Relaxed crystal structures

Co2BeSi (P21), relaxed in r2SCAN:
{"group": "P2_1", "cell": {"a": 4.279, "b": 4.3, "c": 4.285, "beta": 90.98}, "sites": [["Co", "2a", 0.1435, 0.14, 0.8885], ["Co", "2a", 0.3617, 0.8563, 0.3955], ["Be", "2a", 0.8564, 0.8412, 0.5911], ["Si", "2a", 0.6673, 0.1494, 0.1021]]}

CoBeB (Fdd2), relaxed in r2SCAN:
{"group": "Fdd2", "cell": {"a": 3.853, "b": 7.077, "c": 6.534}, "sites": [["Co", "8a", 0, 0, 0], ["Be", "8a", 0, 0, 0.3444], ["B", "8a", 0, 0, 0.6704]]}
